Relaxed structures: Pt3Sn(111) on TiN(001) (rock salt structure)

The metal film is strained to fit the substrate, and the learned potential PET-MAD placed it. DFT then relaxed the substrate's upper half and the film's two nearest planes, with the rest of the film rigid.

The strained film alone (36 Pt and 12 Sn atoms), relaxed in r2SCAN+rVV10:
48
Lattice="-5.9753 0 0 -2.9876 -14.9382 0 0 0 26.9616" pbc="T T F"
Sn -4.137 -12.52 14.428
Sn -7.121 -7.546 14.426
Sn -4.137 -2.561 14.429
Pt -8.591 -14.865 14.633
Pt -6.948 -12.517 14.626
Pt -2.67 -10.132 14.621
Pt -5.594 -9.881 14.638
Pt -3.95 -7.532 14.613
Pt -5.658 -5.161 14.618
Pt -2.62 -4.902 14.63
Pt -0.971 -2.563 14.624
Pt -2.667 -0.174 14.621
Sn -7.048 -14.207 16.773
Pt -4.138 -14.209 16.803
Pt -2.577 -11.789 16.799
Pt -5.53 -11.674 16.806
Pt -7.129 -9.23 16.803
Sn -4.062 -9.231 16.779
Pt -5.562 -6.811 16.798
Pt -2.541 -6.693 16.803
Pt -4.141 -4.251 16.802
Sn -1.073 -4.251 16.775
Pt -2.576 -1.83 16.798
Pt -5.53 -1.714 16.806
Pt -8.563 -13.426 19.015
Pt -5.575 -13.426 19.015
Sn -7.069 -10.936 19.015
Pt -4.081 -10.936 19.015
Pt -5.575 -8.446 19.015
Pt -2.587 -8.446 19.015
Pt -7.069 -5.957 19.015
Sn -4.081 -5.957 19.015
Pt -5.575 -3.467 19.015
Pt -2.587 -3.467 19.015
Pt -4.081 -0.977 19.015
Sn -1.094 -0.977 19.015
Pt -7.069 -12.596 21.33
Sn -4.081 -12.596 21.33
Pt -5.575 -10.106 21.33
Pt -2.587 -10.106 21.33
Sn -7.069 -7.616 21.33
Pt -4.081 -7.616 21.33
Pt -5.575 -5.127 21.33
Pt -2.587 -5.127 21.33
Sn -4.081 -2.637 21.33
Pt -1.094 -2.637 21.33
Pt -5.575 -0.147 21.33
Pt -2.587 -0.147 21.33

The substrate's slab alone (40 N and 40 Ti atoms), relaxed in r2SCAN+rVV10:
80
Lattice="-5.9753 0 0 -2.9876 -14.9382 0 0 0 26.9616" pbc="T T F"
N -5.976 -11.951 5.5
N -2.988 -11.951 5.5
N -5.976 -8.963 5.5
N -2.988 -8.963 5.5
N -5.976 -5.976 5.5
N -2.988 -5.976 5.5
N -5.976 -2.988 5.5
N -2.988 -2.988 5.5
N -2.988 0 5.5
N 0 0 5.5
Ti -7.469 -13.445 5.66
Ti -4.482 -13.445 5.66
Ti -7.469 -10.457 5.66
Ti -4.482 -10.457 5.66
Ti -4.482 -7.47 5.66
Ti -1.494 -7.47 5.66
Ti -4.482 -4.482 5.66
Ti -1.494 -4.482 5.66
Ti -4.482 -1.494 5.66
Ti -1.494 -1.494 5.66
N -7.469 -13.444 7.657
N -4.481 -13.444 7.657
Ti -5.975 -11.95 7.657
Ti -2.988 -11.95 7.657
N -7.469 -10.457 7.657
N -4.481 -10.457 7.657
Ti -5.975 -8.963 7.657
Ti -2.988 -8.963 7.657
N -4.481 -7.469 7.657
N -1.494 -7.469 7.657
Ti -5.975 -5.975 7.657
Ti -2.988 -5.975 7.657
N -4.481 -4.481 7.657
N -1.494 -4.481 7.657
Ti -5.975 -2.988 7.657
Ti -2.988 -2.988 7.657
N -4.481 -1.494 7.657
N -1.494 -1.494 7.657
Ti -2.988 0 7.657
Ti 0 0 7.657
Ti -7.469 -13.444 9.752
Ti -4.481 -13.444 9.752
N -5.975 -11.95 9.786
N -2.987 -11.95 9.786
Ti -7.469 -10.457 9.752
Ti -4.481 -10.457 9.752
N -5.975 -8.963 9.786
N -2.987 -8.963 9.786
Ti -4.481 -7.469 9.752
Ti -1.494 -7.469 9.752
N -5.975 -5.975 9.786
N -2.987 -5.975 9.786
Ti -4.481 -4.481 9.752
Ti -1.494 -4.481 9.752
N -5.975 -2.988 9.786
N -2.987 -2.988 9.786
Ti -4.481 -1.494 9.752
Ti -1.494 -1.494 9.752
N -2.987 0 9.786
N 0 0 9.786
Ti -5.975 -11.95 11.773
Ti -2.987 -11.95 11.773
Ti -5.975 -8.963 11.773
Ti -2.987 -8.963 11.773
Ti -5.975 -5.975 11.773
Ti -2.987 -5.975 11.773
Ti -5.975 -2.987 11.773
Ti -2.987 -2.987 11.773
Ti -2.987 0 11.773
Ti 0 0 11.773
N -7.469 -13.444 11.929
N -4.481 -13.444 11.929
N -7.469 -10.457 11.929
N -4.481 -10.457 11.929
N -4.481 -7.469 11.929
N -1.493 -7.469 11.929
N -4.481 -4.481 11.929
N -1.493 -4.481 11.929
N -4.481 -1.494 11.929
N -1.493 -1.494 11.929

The strained film alone (36 Pt and 12 Sn atoms), relaxed in r2SCAN+rVV10:
48
Lattice="-5.9753 0 0 -2.9876 -14.9382 0 0 0 26.9616" pbc="T T F"
Sn -3.055 -12.231 14.25
Sn -6.043 -7.252 14.25
Sn -3.055 -2.272 14.25
Pt -7.515 -14.705 14.441
Pt -4.569 -14.693 14.441
Pt -6.054 -12.23 14.446
Pt -7.556 -9.713 14.441
Pt -4.527 -9.726 14.441
Pt -3.066 -7.251 14.446
Pt -4.569 -4.734 14.441
Pt -1.54 -4.746 14.441
Pt -6.054 -2.271 14.446
Sn -6.045 -13.923 16.591
Pt -3.054 -13.925 16.621
Pt -7.56 -11.441 16.616
Pt -4.532 -11.447 16.617
Pt -6.041 -8.946 16.621
Sn -3.057 -8.944 16.591
Pt -4.572 -6.461 16.616
Pt -1.544 -6.467 16.617
Sn -6.045 -3.965 16.591
Pt -3.054 -3.966 16.621
Pt -4.532 -1.488 16.617
Pt -1.585 -1.482 16.616
Pt -7.536 -13.138 18.828
Pt -4.548 -13.138 18.828
Sn -6.042 -10.649 18.828
Pt -3.054 -10.649 18.828
Pt -7.536 -8.159 18.828
Pt -4.548 -8.159 18.828
Pt -6.042 -5.669 18.828
Sn -3.054 -5.669 18.828
Pt -4.548 -3.18 18.828
Pt -1.561 -3.18 18.828
Sn -6.042 -0.69 18.828
Pt -3.054 -0.69 18.828
Pt -7.536 -14.798 21.143
Pt -4.548 -14.798 21.143
Pt -6.042 -12.308 21.143
Sn -3.054 -12.308 21.143
Pt -7.536 -9.819 21.143
Pt -4.548 -9.819 21.143
Sn -6.042 -7.329 21.143
Pt -3.054 -7.329 21.143
Pt -4.548 -4.839 21.143
Pt -1.56 -4.839 21.143
Pt -6.042 -2.35 21.143
Sn -3.054 -2.35 21.143
